Relaxed point defects in La4Ti3O12 (R-3)

Each is one defect in a periodic cell, named by the atoms that it adds and removes. Nearby atoms may have rearranged, and its site needn't be the most stable one. Unless it was free, the lattice is the bulk crystal's, which may come from another functional.

One interstitial N atom (La16NO48Ti12, atomic moments summing to 0.7 μB), loosely relaxed in r2SCAN:
77
Lattice="-5.5623 -3.2114 8.7376 0 6.4228 8.7376 -5.5623 3.2114 -8.7376" pbc="T T T"
La -5.589 3.224 -5.27
O -4.352 2.118 -3.252
O -5.14 4.808 -3.268
O -7.086 2.75 -3.213
Ti -8.316 1.605 -2.364
Ti -2.763 1.613 -2.397
Ti -5.57 6.435 -2.416
La -5.528 3.258 -1.354
O -6.925 5.337 -1.352
O -9.534 0.481 -1.091
O -3.999 0.534 -1.112
O -1.198 1.071 -1.113
O -3.094 3.224 -1.108
O -5.903 8.018 -1.103
O -6.757 1.128 -1.004
O -8.62 3.168 -1.034
O -4.109 5.86 -1.017
Ti -5.512 0.027 -0.009
Ti -2.775 4.788 -0.003
N -6.681 3.801 0.878
La -8.383 1.438 1.185
O -5.126 1.5 1.187
La -2.722 1.589 1.193
O -4.195 4.313 1.223
La -5.492 6.417 1.222
O -7.846 3.817 1.521
Ti -5.454 3.152 2.481
O -8.729 0.014 3.174
O -3.086 0.004 3.186
O -6.746 2 3.192
O -1.201 2.078 3.166
O -9.516 2.724 3.177
O -5.941 4.799 3.21
O -3.994 6.852 3.187
O -6.712 7.488 3.188
O -3.856 2.674 3.261
La -2.696 4.795 3.443
La -5.482 -0.046 3.496
La -8.366 4.88 3.686
La -8.303 1.566 5.143
La -2.74 1.649 5.209
La -5.474 6.411 5.199
O -1.535 3.802 5.422
O -4.352 -1.132 5.547
O -7.085 -0.487 5.499
O -5.172 1.562 5.526
O -7.168 3.685 5.521
O -4.307 4.325 5.504
O -2.433 6.4 5.517
O -9.857 4.387 5.572
O -7.87 6.394 5.588
Ti -5.552 3.203 6.337
La -5.543 0.018 7.543
La -2.778 4.808 7.51
O -6.818 2.148 7.64
O -4.03 2.705 7.63
La -8.318 4.763 7.553
O -5.867 4.836 7.623
Ti -2.818 1.633 8.664
Ti -11.113 6.397 8.709
O -4.585 1.099 9.604
O -2.395 3.199 9.727
O -4.242 5.296 9.748
O -5.222 -1.651 9.802
O -7.148 0.509 9.818
O -7.998 3.235 9.798
O -9.838 5.334 9.783
O -7.038 5.854 9.846
O -1.484 5.89 9.825
La -5.555 3.235 9.902
Ti -5.502 0.031 11.062
Ti -8.309 4.778 11.12
Ti -2.747 4.795 11.082
O -5.849 1.657 11.909
O -3.992 3.717 11.939
O -6.733 4.286 11.97
La -5.602 3.214 13.978

One interstitial N atom (La16NO48Ti12, charge +2, atomic moments summing to 0.8 μB), loosely relaxed in r2SCAN:
77
Lattice="-5.5623 -3.2114 8.7376 0 6.4228 8.7376 -5.5623 3.2114 -8.7376" pbc="T T T"
La -5.547 3.251 -5.317
O -4.317 2.181 -3.224
O -7.02 2.607 -3.211
O -5.301 4.789 -3.236
Ti -2.743 1.657 -2.392
Ti -5.578 6.44 -2.373
Ti -8.369 1.599 -2.349
La -5.525 3.217 -1.213
O -9.597 0.541 -1.076
O -4.036 0.56 -1.062
O -8.626 3.213 -1.109
O -3.099 3.193 -1.055
O -6.812 5.321 -1.092
O -4.074 5.832 -1.054
O -5.877 8.046 -1.101
O -6.791 1.081 -1.011
O -1.223 1.137 -1.042
Ti -5.545 0.059 0.026
O -7.058 3.688 1.029
La -2.736 1.628 1.14
O -5.157 1.527 1.22
La -8.389 1.583 1.18
O -4.256 4.194 1.218
La -5.568 6.393 1.198
Ti -5.742 3.27 2.315
O -6.907 1.995 3.099
O -6.737 7.56 3.141
O -8.748 0.007 3.191
O -3.146 0.055 3.17
O -1.314 2.126 3.185
O -9.56 2.703 3.215
O -6.053 4.869 3.173
O -4.047 6.88 3.197
La -5.593 -0.14 3.363
O -3.988 2.748 3.612
La -8.447 4.852 3.551
La -2.714 4.946 3.634
N -5.058 2.723 4.443
La -8.382 1.593 5.186
O -5.111 1.572 5.161
La -5.63 6.599 5.171
La -2.535 1.478 5.304
O -4.359 -1.044 5.546
O -7.069 -0.416 5.535
O -9.895 4.337 5.549
O -8.037 6.389 5.549
O -7.216 3.73 5.561
O -1.634 3.712 5.556
O -2.318 6.431 5.569
O -4.354 4.673 5.67
Ti -5.606 3.447 6.412
O -4.029 2.613 7.502
La -2.78 4.855 7.542
La -5.547 0.015 7.573
O -6.81 2.082 7.553
La -8.406 4.806 7.564
O -5.952 4.76 7.719
Ti -8.32 1.6 8.736
Ti -2.824 1.639 8.689
Ti -0.02 6.413 8.735
O -7.028 0.54 9.749
O -4.317 1.052 9.786
O -8.028 3.207 9.768
O -2.505 3.172 9.791
O -9.908 5.317 9.803
O -4.342 5.299 9.792
O -1.586 5.891 9.765
O -5.27 -1.668 9.882
O -7.088 5.892 9.878
La -5.579 3.2 9.952
Ti -5.582 0.01 11.126
Ti -8.377 4.811 11.096
Ti -2.793 4.852 11.097
O -6.81 4.22 11.949
O -5.88 1.644 11.961
O -4.054 3.745 11.95
La -5.512 3.267 14.015

One interstitial N atom (La16NO48Ti12, charge +4, atomic moments summing to 0.8 μB), loosely relaxed in r2SCAN:
77
Lattice="-5.5623 -3.2114 8.7376 0 6.4228 8.7376 -5.5623 3.2114 -8.7376" pbc="T T T"
La -5.563 3.21 -5.29
O -4.325 2.178 -3.285
O -7.077 2.651 -3.289
O -5.292 4.801 -3.281
Ti -8.326 1.589 -2.404
Ti -2.775 1.639 -2.403
Ti -5.594 6.417 -2.401
La -5.564 3.209 -1.453
O -9.605 0.563 -1.11
O -4.086 0.581 -1.101
O -1.245 1.049 -1.104
O -6.839 1.067 -1.052
O -3.072 3.194 -1.063
O -8.588 3.265 -1.121
O -4.013 5.819 -1.099
O -5.839 8.052 -1.13
O -6.784 5.393 -1.045
O -5.191 1.967 0.964
O -6.822 3.504 0.96
O -4.673 4.149 0.964
La -8.347 1.513 1.201
La -2.701 1.646 1.193
La -5.64 6.467 1.201
N -5.562 3.206 1.302
O -3.151 0.088 3.146
O -8.722 -0.001 3.157
O -6.75 1.919 3.237
O -1.207 2.088 3.164
O -9.475 2.684 3.152
O -3.85 2.83 3.235
O -6.087 4.887 3.232
O -4.071 6.873 3.16
O -6.772 7.548 3.161
La -5.586 -0.174 3.514
La -8.487 4.919 3.501
La -2.627 4.896 3.51
Ti -5.563 3.213 3.81
La -8.398 1.562 5.124
La -2.713 1.587 5.126
La -5.579 6.493 5.129
O -5.143 1.725 5.377
O -7.057 3.595 5.369
O -4.482 4.317 5.367
O -4.378 -1.066 5.548
O -7.069 -0.474 5.522
O -1.614 3.753 5.521
O -9.857 4.31 5.543
O -8.012 6.36 5.523
O -2.453 6.382 5.553
Ti -5.561 3.214 6.476
La -5.503 -0.095 7.514
La -8.46 4.816 7.508
La -2.726 4.926 7.511
O -6.745 2.097 7.627
O -3.995 2.765 7.627
O -5.951 4.813 7.605
Ti -8.232 1.619 8.611
Ti -2.85 1.698 8.609
Ti -5.607 6.322 8.609
O -4.287 1.045 9.749
O -4.328 5.385 9.743
O -5.27 -1.61 9.785
O -8.071 3.154 9.786
O -9.858 5.346 9.757
O -1.548 5.852 9.762
O -7.147 0.584 9.853
O -2.507 3.115 9.885
O -7.015 5.896 9.873
La -5.563 3.211 10
Ti -5.51 -0.014 11.091
Ti -8.385 4.774 11.097
Ti -2.8 4.87 11.093
O -5.758 1.633 11.948
O -4.104 3.836 11.954
O -6.834 4.17 11.959
La -5.563 3.209 14.031
Ti -5.56 3.21 17.457

One interstitial N atom (La44NO132Ti33, charge -1), relaxed in r2SCAN:
210
Lattice="-11.1246 -3.2114 8.7376 -2.7811 -11.2399 -8.7376 11.1246 -9.6342 0" pbc="T T T"
O 4.04 -16.612 -7.641
O 0.315 -14.483 -7.645
O -1.688 -12.327 -7.592
La 5.561 -19.253 -7.544
La 2.775 -14.51 -7.542
Ti 8.338 -17.666 -6.352
Ti 0.01 -12.808 -6.366
Ti 2.786 -17.667 -6.344
O 5.206 -20.823 -5.557
O -3.96 -13.312 -5.556
O 1.54 -18.8 -5.528
O 7.106 -18.794 -5.517
O 4.378 -18.159 -5.504
O 2.398 -16.019 -5.538
O 7.978 -16.032 -5.527
O -1.252 -13.991 -5.541
O 4.347 -14.02 -5.516
O 1.542 -13.335 -5.501
O -0.368 -11.19 -5.512
O -1.179 -8.52 -5.519
La 2.789 -20.855 -5.243
La 5.578 -16.063 -5.218
La -0.01 -16.02 -5.223
La -2.776 -11.233 -5.23
La 2.746 -11.191 -5.01
La -2.774 -14.428 -3.553
La 0.011 -19.261 -3.519
La 2.78 -14.478 -3.521
La 8.341 -14.458 -3.505
La -5.574 -9.655 -3.517
La -0.057 -9.604 -3.487
O -7.13 -12.248 -3.305
O 1.231 -21.346 -3.212
O -2.392 -19.291 -3.192
O 3.141 -19.286 -3.208
O -4.387 -17.176 -3.211
O 6.725 -17.175 -3.191
O 1.177 -17.149 -3.201
O -1.561 -16.494 -3.191
O 4.007 -16.512 -3.191
O -5.165 -14.462 -3.25
O 0.376 -14.467 -3.194
O 5.933 -14.487 -3.176
O -1.599 -12.328 -3.212
O -4.312 -11.713 -3.186
O 6.79 -11.705 -3.168
O -2.426 -9.665 -3.19
O 1.177 -7.541 -3.194
O -1.553 -6.897 -3.193
O 3.929 -12.384 -3.149
O 1.212 -11.653 -3.134
O 3.206 -9.659 -3.135
Ti 0 -22.481 -2.378
Ti -2.779 -17.655 -2.374
Ti 2.776 -17.667 -2.373
Ti 5.561 -12.857 -2.352
Ti -5.601 -12.835 -2.407
Ti -0.022 -12.842 -2.361
Ti -2.8 -8.03 -2.365
Ti 2.783 -8.009 -2.354
La -5.582 -16.011 -1.293
O -6.961 -13.911 -1.341
La -2.782 -20.878 -1.193
La 5.552 -16.067 -1.186
La -0.004 -16.037 -1.191
La -8.348 -11.266 -1.203
La -2.816 -11.267 -1.175
La 2.772 -11.238 -1.15
La 8.339 -11.236 -1.189
La -0.006 -6.422 -1.193
O -0.334 -20.86 -1.089
O -4 -18.752 -1.079
O 1.557 -18.753 -1.086
O -1.22 -18.159 -1.065
O 2.456 -16.044 -1.066
O -12.399 -13.938 -1.086
O -1.256 -13.915 -1.112
O -9.609 -13.366 -1.092
O 7.11 -13.357 -1.054
O -5.904 -11.237 -1.088
O 5.218 -11.222 -1.073
O -4.004 -9.12 -1.063
O 1.541 -9.12 -1.068
O 7.089 -9.116 -1.083
O -6.785 -8.551 -1.074
O -1.223 -8.545 -1.073
O -3.123 -6.419 -1.074
O 2.434 -6.429 -1.073
O -1.239 -4.306 -1.076
O 1.552 -3.731 -1.078
O -0.337 -1.602 -1.098
O -6.771 -18.176 -1.044
O -8.674 -16.111 -1
O -3.134 -16.059 -1.044
O 4.354 -13.935 -1.04
O -4.108 -13.42 -1.004
O 1.545 -13.368 -1.049
O -0.368 -11.236 -1.045
O 4.333 -8.509 -1.039
Ti 0.009 -19.26 0.002
Ti -5.526 -19.245 0.02
Ti -8.342 -14.452 -0.003
Ti -2.785 -14.459 0.022
Ti 2.788 -14.451 0.018
Ti -5.564 -9.649 0.015
Ti -0.014 -9.632 0.015
Ti 5.548 -9.63 0.008
Ti -2.784 -4.82 0.013
Ti 2.773 -4.812 0.007
Ti -0.019 -0.011 0.011
N -6.655 -15.385 0.865
O -10.195 -14.962 0.92
O -1.446 -15.532 1.024
O -8.008 -12.791 0.994
O -2.418 -12.793 1.043
O 9.487 -10.16 1.016
O -2.467 -22.503 1.101
O -4.295 -20.4 1.051
O -1.535 -19.786 1.089
O 0.353 -17.672 1.098
O 4.017 -15.542 1.1
O 1.277 -14.959 1.132
O 3.117 -12.837 1.094
O -9.886 -10.71 1.074
O -4.338 -10.73 1.082
O 1.216 -10.726 1.091
O 6.75 -10.728 1.093
O -7.095 -10.135 1.108
O -1.549 -10.114 1.124
O 3.983 -10.141 1.081
O -5.236 -8.031 1.094
O 0.333 -8.025 1.097
O 5.895 -8.049 1.118
O -1.56 -5.908 1.089
O 4.026 -5.901 1.069
O -4.329 -5.34 1.103
O 1.228 -5.349 1.088
O -2.46 -3.227 1.094
O -5.151 -17.774 1.191
La -2.753 -17.642 1.225
La 0.005 -12.853 1.216
La 5.561 -12.853 1.216
La -11.14 -12.826 1.198
La -8.334 -8.03 1.216
La -2.794 -8.027 1.219
La 2.776 -8.012 1.208
La -0.006 -3.223 1.215
O -4.1 -14.946 1.301
La -5.556 -12.908 1.266
O -7.88 -15.424 1.605
Ti 0.017 -16.052 2.389
Ti -8.342 -11.247 2.376
Ti -2.779 -11.242 2.384
Ti 2.778 -11.231 2.394
Ti -5.564 -6.424 2.403
Ti -0.002 -6.428 2.396
Ti -2.789 -1.591 2.37
Ti -5.528 -16.059 2.464
O -1.216 -17.198 3.205
O -0.372 -14.421 3.219
O -9.574 -12.361 3.214
O -4.007 -12.392 3.208
O 1.549 -12.379 3.215
O -6.747 -11.761 3.214
O -1.18 -11.738 3.217
O 4.388 -11.717 3.206
O -8.712 -9.608 3.211
O -3.177 -9.606 3.214
O 2.397 -9.593 3.213
O -6.785 -7.573 3.229
O -1.231 -7.575 3.216
O -9.502 -6.918 3.223
O -3.954 -6.912 3.225
O 1.605 -6.9 3.223
O -5.94 -4.784 3.22
O -0.391 -4.782 3.207
O -4.02 -2.744 3.202
O -3.917 -16.582 3.285
O -5.936 -14.438 3.296
La -2.774 -14.462 3.541
La 2.782 -14.442 3.534
La -11.116 -9.641 3.526
La -5.572 -9.65 3.529
La -0.002 -9.637 3.526
La -2.794 -4.806 3.511
La 0 -12.841 5.235
La -8.343 -8.018 5.227
La -2.788 -8.032 5.225
La -5.561 -3.156 5.223
La -5.522 -12.842 5.253
O -1.615 -15.576 5.541
O -2.415 -12.877 5.547
O -4.386 -10.738 5.536
O 1.167 -10.748 5.536
O -7.115 -10.086 5.544
O -1.549 -10.092 5.525
O -10.752 -8.066 5.538
O -9.902 -5.284 5.527
O -4.348 -5.255 5.546
O -7.98 -3.244 5.528
O -5.181 -8.048 5.553
O -7.164 -5.917 5.553
Ti -2.771 -11.226 6.367
Ti -11.126 -6.42 6.356
Ti -5.57 -6.411 6.376
La -5.541 -9.624 7.546
La -8.347 -4.796 7.56
O -1.245 -11.743 7.657
O -3.102 -9.631 7.651
O -6.799 -7.525 7.653

One interstitial S atom (La16O48STi12, charge -2), loosely relaxed in r2SCAN:
77
Lattice="-5.5623 -3.2114 8.7376 0 6.4228 8.7376 -5.5623 3.2114 -8.7376" pbc="T T T"
La -5.619 3.163 -5.26
O -4.343 2.228 -3.22
O -5.435 4.834 -3.215
O -7.102 2.697 -3.144
Ti -8.371 1.605 -2.31
Ti -2.779 1.557 -2.348
Ti -5.562 6.505 -2.331
La -5.64 3.25 -1.234
O -3.105 3.318 -1.154
O -5.872 8.126 -1.156
O -4.069 5.896 -1.086
O -6.815 1.075 -1.014
O -1.306 1.101 -1.011
O -8.647 3.24 -1.023
O -6.836 5.436 -1.001
O -9.541 0.539 -0.91
Ti -5.552 9.61 0.019
Ti -5.594 0.164 0.199
O -4.75 2.029 0.534
O -7.099 3.692 1.113
La -8.437 1.588 1.204
La -2.607 1.566 1.221
O -4.237 4.405 1.152
O -4.498 8.542 1.192
La -5.604 6.393 1.28
O -6.24 1.148 1.906
Ti -5.46 3.047 2.142
O -3.911 2.605 3.099
O -5.804 4.885 3.11
O -8.772 0.071 3.197
O -1.24 2.16 3.217
O -9.542 2.773 3.195
O -3.987 6.911 3.222
O -2.919 0.015 3.35
O -6.734 7.485 3.272
La -2.908 4.821 3.474
La -8.192 4.828 3.589
La -5.424 -0.047 3.752
S -6.662 2.458 4.112
La -2.603 1.669 5.244
La -5.562 6.416 5.302
La -8.661 1.358 5.419
O -9.837 4.284 5.509
O -4.241 4.315 5.533
O -2.391 6.409 5.503
O -8.131 6.503 5.509
O -7.106 -0.487 5.578
O -1.57 3.821 5.552
O -4.47 -1.207 5.696
O -4.833 1.446 5.743
O -6.896 4.457 5.747
Ti -5.555 3.189 6.273
O -6.882 2.218 7.435
La -2.841 4.839 7.54
O -4.07 6.852 7.519
La -5.578 0.037 7.559
La -8.232 4.807 7.591
O -4.018 2.732 7.745
O -5.696 4.795 7.932
Ti -8.347 1.62 8.746
Ti -2.829 1.631 8.77
O -7.384 5.741 9.623
O -7.065 0.561 9.709
O -4.387 1.075 9.8
O -7.986 3.197 9.804
O -1.601 5.778 9.8
O -5.372 -1.653 9.895
La -5.534 3.323 9.942
O -2.527 3.158 9.957
O -4.356 5.583 10.05
Ti -5.548 0.074 11.146
Ti -8.323 4.866 11.122
Ti -2.774 4.822 11.194
O -6.021 1.699 11.925
O -6.729 4.4 11.925
O -4.065 3.743 11.994
La -5.557 3.125 13.919

One interstitial S atom (La16O48STi12), loosely relaxed in r2SCAN:
77
Lattice="-5.5623 -3.2114 8.7376 0 6.4228 8.7376 -5.5623 3.2114 -8.7376" pbc="T T T"
La -5.496 3.128 -5.32
O -4.332 2.098 -3.185
O -6.986 2.54 -3.219
O -5.251 4.763 -3.194
Ti -8.361 1.592 -2.354
Ti -2.722 1.605 -2.38
Ti -5.486 6.448 -2.36
La -5.461 3.173 -1.197
O -2.982 3.314 -1.234
O -9.59 0.498 -1.106
O -8.612 3.174 -1.125
O -6.766 5.293 -1.081
O -3.993 5.945 -1.09
O -5.876 8.031 -1.099
O -3.991 0.594 -0.971
O -6.784 1.044 -0.998
O -1.201 1.151 -1.01
Ti -8.33 4.779 -0.016
O -4.442 4.175 0.871
O -7.131 3.695 1.052
La -8.342 1.562 1.183
La -2.748 1.575 1.212
La -5.562 6.363 1.173
O -5.218 1.471 1.261
Ti -5.625 3.187 2.364
O -3.719 3.033 3.021
O -7.028 2.054 3.08
O -5.962 4.836 3.138
O -6.753 7.478 3.137
O -8.712 -0.008 3.197
O -3.134 0.005 3.161
O -1.178 1.977 3.194
O -9.555 2.709 3.22
O -4.087 6.96 3.271
La -5.621 -0.157 3.402
La -8.37 4.783 3.521
La -2.671 5.006 3.667
S -4.722 2.268 4.356
La -8.301 1.549 5.157
La -5.648 6.516 5.198
La -2.337 1.476 5.338
O -7.074 -0.667 5.404
O -4.345 -1.045 5.532
O -7.169 3.788 5.542
O -9.863 4.356 5.52
O -8.045 6.378 5.542
O -5.83 1.486 5.599
O -1.555 3.704 5.551
O -4.334 4.682 5.648
O -2.287 6.354 5.653
Ti -5.551 3.329 6.351
O -3.972 2.569 7.438
La -8.316 4.803 7.536
La -2.793 4.79 7.528
La -5.561 0.062 7.553
O -5.861 4.811 7.681
O -6.76 2.288 7.822
Ti -8.326 1.588 8.747
Ti -0.015 6.413 8.729
Ti -5.528 6.405 8.751
O -4.367 1.027 9.721
O -7.101 0.47 9.765
O -2.512 3.152 9.768
O -9.897 5.296 9.813
O -4.339 5.255 9.817
O -1.551 5.854 9.784
O -5.205 -1.696 9.868
O -8.145 3.096 9.94
La -5.607 3.163 9.945
O -7.093 5.802 9.859
Ti -5.56 -0.042 11.119
Ti -8.381 4.775 11.101
Ti -2.804 4.801 11.103
O -5.866 1.601 11.927
O -6.815 4.147 11.944
O -4.036 3.682 11.961
La -5.481 3.252 14.016

One interstitial S atom (La16O48STi12, charge +2), loosely relaxed in r2SCAN:
77
Lattice="-5.5623 -3.2114 8.7376 0 6.4228 8.7376 -5.5623 3.2114 -8.7376" pbc="T T T"
La -5.534 3.218 -5.317
O -4.335 2.163 -3.292
O -7.097 2.627 -3.336
O -5.314 4.793 -3.276
Ti -8.365 1.584 -2.441
Ti -2.783 1.639 -2.389
Ti -5.583 6.416 -2.381
La -5.587 3.183 -1.492
O -8.621 3.303 -1.241
O -9.593 0.554 -1.109
O -4.056 0.626 -1.065
O -6.833 1.068 -1.1
O -1.236 1.083 -1.121
O -3.983 5.849 -1.134
O -5.868 8.048 -1.139
O -3.148 3.213 -0.998
O -6.699 5.328 -0.957
O -7.246 3.506 1.138
La -8.446 1.434 1.206
O -5.392 1.551 1.201
La -2.726 1.653 1.187
La -5.57 6.431 1.208
S -5.687 3.136 1.352
O -3.878 4.722 1.405
O -8.703 -0.018 3.147
O -3.17 0.06 3.126
O -9.522 2.646 3.148
O -4.015 6.879 3.146
O -6.728 7.588 3.113
O -1.233 2.089 3.151
O -3.843 2.724 3.256
O -6.128 4.948 3.251
O -6.831 1.921 3.365
La -8.501 4.856 3.445
La -5.605 -0.123 3.483
La -2.666 4.855 3.506
Ti -5.563 3.232 3.798
La -2.731 1.566 5.133
La -5.608 6.464 5.114
La -8.402 1.586 5.171
O -4.473 4.314 5.291
O -5.141 1.711 5.384
O -7.06 3.63 5.384
O -4.417 -1.103 5.506
O -9.878 4.299 5.522
O -8.029 6.362 5.485
O -7.111 -0.429 5.551
O -1.632 3.702 5.575
O -2.455 6.392 5.563
Ti -5.577 3.184 6.507
La -5.54 -0.045 7.515
La -8.399 4.807 7.497
O -5.876 4.855 7.545
La -2.76 4.918 7.509
O -6.686 2.137 7.616
O -3.944 2.762 7.596
Ti -2.817 1.643 8.629
Ti -5.604 6.367 8.636
Ti -8.326 1.648 8.741
Ti -0.024 6.408 8.693
O -7.865 3.433 9.595
O -6.979 0.547 9.743
O -4.289 1.029 9.722
O -4.328 5.34 9.719
O -1.602 5.881 9.715
O -5.295 -1.654 9.798
O -9.908 5.363 9.774
O -7.045 5.902 9.828
O -2.5 3.111 9.868
La -5.532 3.199 9.955
Ti -5.55 -0.016 11.063
Ti -8.332 4.748 11.058
Ti -2.794 4.851 11.072
O -5.778 1.621 11.935
O -4.068 3.789 11.934
O -6.793 4.19 11.954
La -5.566 3.2 13.981

One interstitial S atom (La16O48STi12, charge +4), loosely relaxed in r2SCAN:
77
Lattice="-5.5623 -3.2114 8.7376 0 6.4228 8.7376 -5.5623 3.2114 -8.7376" pbc="T T T"
La -5.591 3.172 -5.295
O -4.316 2.226 -3.221
O -7.049 2.628 -3.236
O -5.425 4.774 -3.212
Ti -8.318 1.579 -2.397
Ti -2.763 1.608 -2.361
Ti -5.57 6.436 -2.366
La -5.593 3.19 -1.218
O -8.62 3.35 -1.209
O -3.939 5.843 -1.226
O -9.615 0.608 -1.091
O -4.11 0.551 -1.126
O -1.273 1.046 -1.055
O -5.799 8.074 -1.119
O -6.884 1.096 -0.976
O -3.072 3.208 -1.049
O -6.749 5.428 -0.954
Ti -8.276 4.756 0.05
Ti -5.556 0.09 0.074
O -4.402 4.411 0.952
O -5.235 1.669 1.134
O -7.14 3.618 1.091
La -8.372 1.532 1.205
La -2.71 1.635 1.207
La -5.625 6.537 1.186
Ti -5.359 3.428 2.147
O -3.768 2.881 3.031
O -6.04 4.94 3.055
O -8.75 0.004 3.197
O -3.132 0.073 3.183
O -1.19 2.068 3.193
O -9.466 2.685 3.2
O -4.055 6.894 3.179
O -6.777 7.537 3.219
La -5.515 -0.344 3.487
O -6.838 1.835 3.473
La -8.466 4.93 3.456
La -2.638 4.899 3.564
S -5.977 2.742 4.352
La -2.615 1.571 5.14
La -5.535 6.517 5.17
La -8.64 1.367 5.303
O -5.262 1.748 5.288
O -7.007 3.422 5.273
O -9.841 4.314 5.537
O -4.376 -1.053 5.556
O -7.069 -0.494 5.55
O -1.618 3.746 5.565
O -4.446 4.357 5.557
O -7.96 6.325 5.564
O -2.441 6.375 5.579
Ti -5.428 3.382 6.797
La -5.518 -0.081 7.578
O -6.721 2.111 7.587
La -8.481 4.855 7.594
La -2.695 4.916 7.57
O -4 2.763 7.708
O -6.017 4.837 7.698
Ti -5.557 -3.175 8.747
Ti -8.269 1.646 8.687
O -8.039 3.28 9.705
O -5.286 -1.589 9.806
O -4.342 1.022 9.757
O -9.836 5.402 9.777
O -4.3 5.354 9.76
O -1.505 5.828 9.81
O -7.126 0.639 9.867
O -2.545 3.138 9.94
La -5.555 3.178 10.041
O -7.005 5.917 9.973
Ti -5.499 -0.013 11.137
Ti -8.372 4.796 11.115
Ti -2.779 4.842 11.104
O -5.758 1.628 11.987
O -4.107 3.838 11.999
O -6.842 4.132 11.98
La -5.549 3.177 14.059

One interstitial S atom (La16O48STi12, charge +6), loosely relaxed in r2SCAN:
77
Lattice="-5.5623 -3.2114 8.7376 0 6.4228 8.7376 -5.5623 3.2114 -8.7376" pbc="T T T"
La -5.568 3.214 -5.285
O -4.326 2.204 -3.269
O -7.051 2.637 -3.263
O -5.314 4.79 -3.261
Ti -8.344 1.606 -2.394
Ti -2.782 1.61 -2.399
Ti -5.565 6.426 -2.394
La -5.563 3.214 -1.35
O -8.63 3.293 -1.158
O -4.089 0.537 -1.139
O -9.62 0.629 -1.065
O -1.293 1.003 -1.066
O -3.979 5.847 -1.131
O -5.78 8.034 -1.083
O -6.831 1.094 -1.018
O -3.096 3.201 -1.048
O -6.772 5.374 -1.024
Ti -5.562 0.002 0.001
O -5.169 1.603 1.097
O -7.147 3.662 1.082
O -4.367 4.348 1.093
La -8.434 1.512 1.161
La -2.657 1.564 1.154
La -5.595 6.545 1.151
Ti -5.562 3.21 1.864
O -8.643 0.07 3.194
O -3.119 0.064 3.163
O -1.315 2.129 3.198
O -9.507 2.67 3.165
O -4.059 6.891 3.164
O -6.741 7.441 3.198
O -6.53 2.229 3.409
O -4.239 2.86 3.409
O -5.931 4.527 3.406
La -5.527 -0.144 3.521
La -8.489 4.858 3.517
La -2.676 4.913 3.518
S -5.566 3.206 4.368
La -8.448 1.504 5.22
La -2.636 1.564 5.222
La -5.597 6.565 5.214
O -5.198 1.888 5.331
O -6.89 3.554 5.328
O -4.599 4.184 5.325
O -4.384 -1.02 5.542
O -9.814 4.299 5.538
O -2.492 6.35 5.543
O -7.066 -0.475 5.568
O -1.621 3.752 5.574
O -8.002 6.359 5.576
Ti -5.56 3.218 6.873
La -5.538 -0.12 7.583
O -6.754 2.08 7.648
O -5.954 4.826 7.635
La -8.466 4.861 7.581
La -2.689 4.911 7.583
O -3.977 2.762 7.655
Ti -5.562 -3.21 8.737
Ti -8.342 1.608 8.736
Ti -2.781 1.606 8.738
O -5.345 -1.611 9.822
O -4.353 1.051 9.763
O -8.029 3.228 9.778
O -4.296 5.333 9.76
O -9.833 5.418 9.802
O -1.504 5.795 9.805
O -7.146 0.577 9.864
O -2.499 3.135 9.895
O -7.034 5.889 9.88
La -5.561 3.213 10.091
Ti -5.561 -0.002 11.13
Ti -8.345 4.812 11.136
Ti -2.78 4.815 11.133
O -5.814 1.634 11.997
O -4.075 3.787 12.004
O -6.803 4.217 12.005
La -5.565 3.209 14.024

One interstitial S atom (La16O48STi12, charge -1, atomic moments summing to 0.8 μB), loosely relaxed in r2SCAN:
77
Lattice="-5.5623 -3.2114 8.7376 0 6.4228 8.7376 -5.5623 3.2114 -8.7376" pbc="T T T"
La -5.584 3.169 -5.242
O -4.354 2.217 -3.225
O -5.414 4.839 -3.219
O -7.106 2.715 -3.149
Ti -2.798 1.565 -2.355
Ti -8.336 1.608 -2.307
Ti -5.558 6.517 -2.341
La -5.628 3.268 -1.221
O -3.102 3.297 -1.142
O -4.031 5.884 -1.13
O -5.857 8.094 -1.126
O -1.304 1.06 -1.031
O -8.67 3.262 -1.04
O -6.863 5.448 -1.03
O -9.546 0.53 -0.931
O -6.849 1.167 -0.943
Ti -5.545 9.61 0.015
Ti -5.608 0.177 0.188
O -4.77 2.005 0.552
O -7.115 3.727 1.099
O -4.263 4.425 1.129
La -8.444 1.596 1.19
La -2.615 1.56 1.222
O -4.469 8.561 1.188
La -5.603 6.42 1.275
O -6.26 1.225 2.01
Ti -5.434 3.095 2.132
O -3.907 2.641 3.096
O -5.818 4.905 3.127
O -8.749 0.076 3.201
O -1.235 2.145 3.222
O -9.555 2.77 3.202
O -3.989 6.927 3.217
O -2.957 0.025 3.324
O -6.737 7.502 3.282
La -2.883 4.831 3.461
La -8.253 4.856 3.536
La -5.411 -0.071 3.769
S -6.713 2.462 3.989
La -2.591 1.684 5.228
La -5.543 6.35 5.292
La -8.636 1.395 5.459
O -1.555 3.845 5.537
O -9.859 4.335 5.506
O -4.247 4.274 5.524
O -2.43 6.409 5.489
O -7.096 -0.477 5.587
O -6.994 4.084 5.625
O -7.962 6.438 5.603
O -4.432 -1.23 5.681
O -4.849 1.474 5.773
Ti -5.48 3.162 6.387
O -6.84 2.162 7.521
La -2.809 4.855 7.544
O -4.075 6.862 7.515
La -5.579 -0.005 7.58
La -8.245 4.802 7.582
O -4.054 2.809 7.817
O -5.78 4.864 7.753
Ti -8.327 1.616 8.752
Ti -2.813 1.622 8.78
O -7.323 5.75 9.624
O -7.092 0.548 9.751
O -4.38 1.075 9.809
O -7.992 3.202 9.806
O -1.606 5.769 9.796
O -5.376 -1.639 9.871
La -5.544 3.314 9.945
O -2.521 3.153 9.979
O -4.4 5.553 10.002
Ti -5.557 0.068 11.148
Ti -8.32 4.873 11.125
Ti -2.758 4.823 11.196
O -6.005 1.711 11.914
O -6.728 4.396 11.933
O -4.054 3.752 12.021
La -5.603 3.131 13.937
